Relaxed surfaces of Pb6TeO12 (R3)

Miller indices refer to the conventional cell with roughly a = 10.1 Å, c = 9.7 Å. A slab's termination, or an adsorbate's site, needn't be the most stable one. Unless it was free, the lattice is the bulk crystal's, which may come from another functional.

A (10-11) slab (24 O, 12 Pb and 2 Te atoms), relaxed in r2SCAN with the first 16 atoms held:
38
Lattice="6.6665 0 0 -0.9776 6.5945 0 0 0 26.5637" pbc="T T F"
O 1.667 3.985 10.827
O 5.527 4.389 10.792
Te 3.588 4.16 10.863
O 3.196 6.061 11.077
Pb 0.595 6.011 11.857
O 0.222 1.883 12.052
O 3.531 3.754 12.773
Pb 4.681 1.295 12.857
Pb 1.453 2.844 13.706
O 2.328 0.947 13.771
O 0.852 4.828 13.954
O 6.176 2.281 14.694
Pb 4.881 4.468 14.88
O 3.673 6.52 15.321
O 2.719 3.322 15.455
Pb 1.623 6.224 15.577
O 2.984 2.065 7.243
O 1.879 5.902 7.353
Pb 2.292 3.91 7.609
Pb -0.59 5.936 8.022
O 0.293 3.656 8.298
O 5.64 1.031 8.879
Pb 3.581 0.783 8.968
O 3.761 4.508 8.975
O 1.543 0.645 9.532
Pb 0.04 2.575 10.075
O 3.862 2.261 10.627
O -0.351 6.097 16.356
Pb 5.92 1.346 16.574
O 2.899 1.234 17.138
O 4.64 3.45 17.097
O 0.704 2.901 17.354
Te 2.638 3.168 17.362
O 2.177 5.05 17.505
Pb -0.491 4.76 18.276
O 5.563 0.535 18.415
Pb 3.525 0.552 19.207
O 2.959 2.861 19.17

A (10-11) slab (48 O, 24 Pb and 4 Te atoms), relaxed in r2SCAN with the first 24 atoms held:
76
Lattice="6.6665 0 0 1.9553 13.1889 0 0 0 27.4773" pbc="T T F"
Pb 6.836 5.125 11.857
Pb 7.814 11.719 11.857
O 2.808 6.099 12.052
O 3.785 12.693 12.052
O 4.173 2.551 12.773
O 5.151 9.145 12.773
Pb 1.572 1.774 12.857
Pb 2.55 8.368 12.857
Pb 3.578 4.74 13.706
Pb 4.556 11.335 13.706
O 1.573 4.153 13.771
O 2.55 10.747 13.771
O 5.628 5.043 13.954
O 6.606 11.638 13.954
O 2.328 0.151 14.694
O 3.306 6.746 14.694
Pb 4.681 1.111 14.88
Pb 5.659 7.706 14.88
O 6.889 2.005 15.321
O 7.866 8.599 15.321
O 3.865 3.417 15.455
O 4.843 10.012 15.455
Pb 6.896 4.077 15.577
Pb 7.874 10.671 15.577
O 3.545 9.827 7.454
O 6.882 4.398 7.552
O 7.399 10.496 7.602
Pb 5.387 10.395 8.044
Pb 7.851 12.924 7.993
O 5.472 12.535 8.329
O 4.595 6.057 8.366
Pb 6.675 6.254 8.622
O 1.097 0.981 8.715
O 1.839 7.359 8.788
O 5.148 2.232 9.025
O 5.964 8.507 8.987
Pb 2.108 9.514 9.025
Pb 0.61 2.972 9.062
O 2.365 11.617 9.603
O 1.423 4.917 9.86
Pb 3.403 6.062 10.035
Pb 4.403 13.055 10.049
O 5.308 10.689 10.333
O 2.673 2.202 10.505
O 3.63 8.527 10.538
O 4.62 4.328 10.791
Te 4.579 2.388 10.855
Te 5.562 8.87 10.877
O 4.537 0.444 10.984
O 5.753 6.989 11.034
O 7.464 9.288 11.098
O 6.525 2.582 11.209
O 8 12.631 16.295
O 7.238 6.028 16.36
Pb 2.498 7.258 16.55
Pb 1.418 0.523 16.565
O 4.545 8.133 17.06
O 3.892 1.525 17.203
O 1.792 3.197 17.227
O 2.711 10.194 17.151
O 4.754 12.061 17.316
Te 3.707 3.485 17.367
Te 4.688 10.122 17.361
O 5.611 3.881 17.475
O 3.417 5.427 17.52
O 6.616 10.181 17.502
O 0.503 0.825 18.349
Pb 6.902 13 18.315
Pb 6.221 6.205 18.434
O 1.813 7.601 18.516
Pb 1.982 9.735 19.224
O 4.304 9.888 19.179
O 3.503 3.398 19.26
Pb 1.175 2.781 19.503
O 0.988 5.029 19.641
Pb 2.965 5.83 19.773

A (0001) slab (48 O, 24 Pb and 4 Te atoms), relaxed in r2SCAN with the first 29 atoms held:
76
Lattice="10.0956 0 0 5.0478 8.743 0 0 0 27.2677" pbc="T T F"
O 8.644 0.71 11.509
O 1.341 0.902 11.509
O 5.159 7.131 11.509
O 8.951 4.34 12.091
O 11.957 5.582 12.091
O 9.378 7.564 12.091
Te 0 0 12.564
Pb 10.853 3.713 12.691
Pb 7.884 6.23 12.691
Pb 11.549 7.543 12.691
Pb 3.476 1.109 12.818
Pb 7.397 2.456 12.818
Pb 4.27 5.178 12.818
O 9.874 1.65 13.586
O 13.826 7.726 13.586
O 6.587 8.11 13.586
O 6.109 0.595 13.681
O 2.508 3.155 13.681
O 6.526 4.993 13.681
O 10.207 4.217 14.745
O 8.644 6.539 14.745
O 11.436 6.731 14.745
O 3.903 1.425 15.327
O 6.909 2.668 15.327
O 4.331 4.65 15.327
Te 10.096 5.829 15.8
Pb 5.806 0.799 15.926
Pb 2.837 3.316 15.926
Pb 6.501 4.628 15.926
O 6.704 1.03 7.808
O 2.588 2.422 7.808
O 5.851 5.291 7.808
O 5.38 1.229 8.204
O 3.422 3.469 8.204
O 6.341 4.045 8.204
O 9.415 1.801 8.905
O 13.924 7.253 8.905
O 6.948 8.432 8.905
Te 5.048 2.914 9.373
Pb 7.971 0.361 9.458
Pb 1.375 1.659 9.458
Pb 5.797 6.723 9.458
Pb 8.589 4.002 9.632
Pb 12.431 5.438 9.632
Pb 9.266 8.046 9.632
O 3.915 1.681 10.317
O 6.683 2.55 10.317
O 4.546 4.512 10.317
O 11.201 3.514 10.511
O 7.538 6.029 10.511
O 11.548 7.943 10.511
Pb 9.3 2.263 16.041
Pb 13.581 6.922 16.041
Pb 7.406 8.301 16.041
O 7.592 0.235 16.769
O 1.455 2.051 16.769
O 8.769 4.797 16.841
O 11.652 5.195 16.841
O 6.096 6.458 16.769
O 9.866 7.493 16.841
O 5.311 1.318 18.082
O 3.534 3.484 18.082
O 6.298 3.941 18.082
O 9.115 1.931 18.625
O 13.961 6.928 18.625
O 7.21 8.627 18.625
Pb 7.655 0.336 19.056
Pb 1.511 1.945 19.056
Pb 5.977 6.462 19.056
Te 5.048 2.914 19.249
Pb 8.308 3.844 19.329
Pb 12.708 5.273 19.329
Pb 9.271 8.369 19.329
O 3.903 1.741 20.198
O 6.636 2.51 20.198
O 4.604 4.492 20.198

A (01-12) slab (36 O, 18 Pb and 3 Te atoms), relaxed in r2SCAN with the first 19 atoms held:
57
Lattice="6.6665 0 0 0 10.0956 0 0 0 26.5503" pbc="T T F"
Pb 0.229 4.29 11.453
O 1.83 8.618 11.698
O 3.865 3.707 11.785
O 3.697 6.499 11.878
Pb 5.859 7.746 12.175
O 0.222 2.54 12.59
Pb 4.681 1.572 12.828
O 1.667 4.937 13.005
Te 3.588 5.048 13.145
O 5.527 5.269 13.238
O 2.328 0.717 13.303
Pb 2.6 8.642 13.838
O 4.651 9.034 13.833
O 3.531 3.509 14.346
O 0.595 8.234 14.265
Pb 1.453 2.211 14.475
O 3.196 6.366 14.532
O 6.176 1.144 14.868
Pb 0.595 5.825 15.097
Pb 1.093 9.525 7.255
O 5.202 9.105 7.417
O 4.577 1.766 7.604
O 3.441 2.596 7.769
Pb 0.245 2.863 8.071
Pb 5.617 6.92 8.484
O 1.053 7.831 8.594
O 2.776 9.94 8.73
Te 4.656 0.098 8.87
O 6.574 0.708 8.919
O 3.327 5.785 9.071
Pb 3.608 3.721 9.64
O 5.702 3.921 9.577
O 1.554 3.257 9.95
O 4.805 8.603 9.981
Pb 2.304 7.188 10.22
O 4.236 1.292 10.33
O 0.374 6.18 10.601
Pb 1.725 0.769 10.813
Pb 5.904 9.4 15.662
O 0.878 3.546 15.94
O 2.956 8.662 16.027
O 2.348 1.237 16.4
O 5.586 7.584 16.534
Pb 4.943 3.162 16.772
Pb 3.653 6.66 17.01
O 1.692 6.018 17.193
O 4.61 0.219 17.467
O 5.262 5.369 17.516
O 0.751 9.365 17.501
Te 2.716 9.791 17.572
Pb 1.698 2.788 17.909
O 3.344 3.789 18.308
Pb 0.139 6.935 18.426
O 6.44 2.395 18.477
O 3.137 8.211 18.565
O 2.256 0.82 19.026
Pb 6.196 0.334 19.201

A (21-31) slab (48 O, 24 Pb and 4 Te atoms), relaxed in r2SCAN with the first 33 atoms held:
76
Lattice="6.6665 0 0 -2.9329 13.6946 0 0 0 26.3713" pbc="T T F"
O 5.151 3.616 10.879
O 1.83 9.701 10.869
O -2.016 11.839 11.269
O 0.815 2.009 11.421
O 3.622 1.67 11.645
Te 5.544 1.841 11.593
Pb 2.55 3.942 11.59
Pb -1.008 6.071 11.579
Pb 2.431 7.837 11.592
Pb 2.6 11.699 11.635
Pb -0.748 13.684 11.674
Pb -0.808 9.823 11.855
O 0.595 11.946 12.172
O 5.82 0.082 12.338
O 3.306 6.197 12.549
O 0.487 7.81 12.729
O 3.697 9.088 12.905
O 5.486 2.39 13.466
O 2.177 0.401 13.72
O 2.808 3.896 13.998
O 3.196 11.505 14.007
O -1.038 6.034 14.398
O -1.14 9.898 14.55
Pb -0.03 0.265 14.707
Pb 3.408 2.032 14.72
Te 3.588 9.73 14.721
Pb 0.595 11.831 14.718
Pb 3.578 5.894 14.764
Pb 0.229 7.879 14.802
O 1.667 9.559 14.773
Pb 0.17 4.018 14.983
O 1.573 6.141 15.301
O 3.865 7.972 15.466
O 3.97 1.544 7.42
O 3.671 13.169 7.375
O 3.195 7.707 7.864
O 0.239 11.826 7.878
Pb 1.567 1.92 8.052
O -0.003 3.713 8.076
O -0.125 8.354 8.117
Pb 1.013 5.97 8.252
Pb 1.691 13.461 8.256
Pb 1.785 9.913 8.421
Pb 4.799 3.261 8.664
Te 4.816 7.966 8.674
O 4.374 9.928 8.661
Pb -1.778 12.038 8.666
O 5.317 6.133 8.87
O 2.815 3.64 8.959
O 2.564 11.98 9.505
O 2.225 0.052 9.573
O 5.489 1.282 9.717
O 1.326 6.437 10.41
O 4.528 8.016 10.553
O 4.281 0.313 15.697
O 1.67 2.154 16.036
O 4.767 3.243 15.969
O 3.713 10.327 16.586
O 0.048 8.153 16.869
O 0.153 11.588 16.94
O 3.765 5.474 16.975
O 3.699 13.508 17.248
Te 4.454 3.763 17.757
Pb 1.436 6.256 17.779
Pb 4.449 8.291 17.832
Pb 1.501 13.548 17.849
Pb -1.88 11.895 17.972
Pb 1.025 10.051 18.092
Pb 1.173 1.927 18.226
O -0.569 4.484 18.162
O 4.952 1.963 18.334
O 2.172 8.446 18.596
O -0.501 13.658 18.579
O 2.863 3.691 18.686
O 2.294 11.727 18.763
O -1.078 10.211 18.926
